Relaxed crystal structures

CoOs3Si6 (P-4c2), relaxed in r2SCAN:
{"group": "P-4c2", "cell": {"a": 5.573, "c": 8.71}, "sites": [["Co", "2b", 0.5, 0.5, 0.25], ["Os", "2c", 0, 0, 0], ["Os", "4i", 0, 0.5, 0.1303], ["Si", "4e", 0.166, 0.166, 0.25], ["Si", "8j", 0.3582, 0.2059, 0.601]]}

CoOs3Si4 (Im-3m), relaxed in r2SCAN:
{"group": "Im-3m", "cell": {"a": 5.82}, "sites": [["Co", "2a", 0, 0, 0], ["Os", "6b", 0, 0.5, 0.5], ["Si", "8c", 0.25, 0.25, 0.25]]}

Co3NiSi4 (P1), relaxed in r2SCAN:
{"group": "P1", "cell": {"a": 4.323, "b": 4.319, "c": 4.902, "alpha": 69.19, "beta": 89.82, "gamma": 90.21}, "sites": [["Ni", "1a", 0.146, 0.085, 0.146], ["Co", "1a", 0.8617, 0.4904, 0.3487], ["Co", "1a", 0.6454, 0.9957, 0.8555], ["Co", "1a", 0.3558, 0.5912, 0.6468], ["Si", "1a", 0.3603, 0.5695, 0.1621], ["Si", "1a", 0.6509, 1.0074, 0.3402], ["Si", "1a", 0.8521, 0.5156, 0.8336], ["Si", "1a", 0.1499, 0.0724, 0.6625]]}
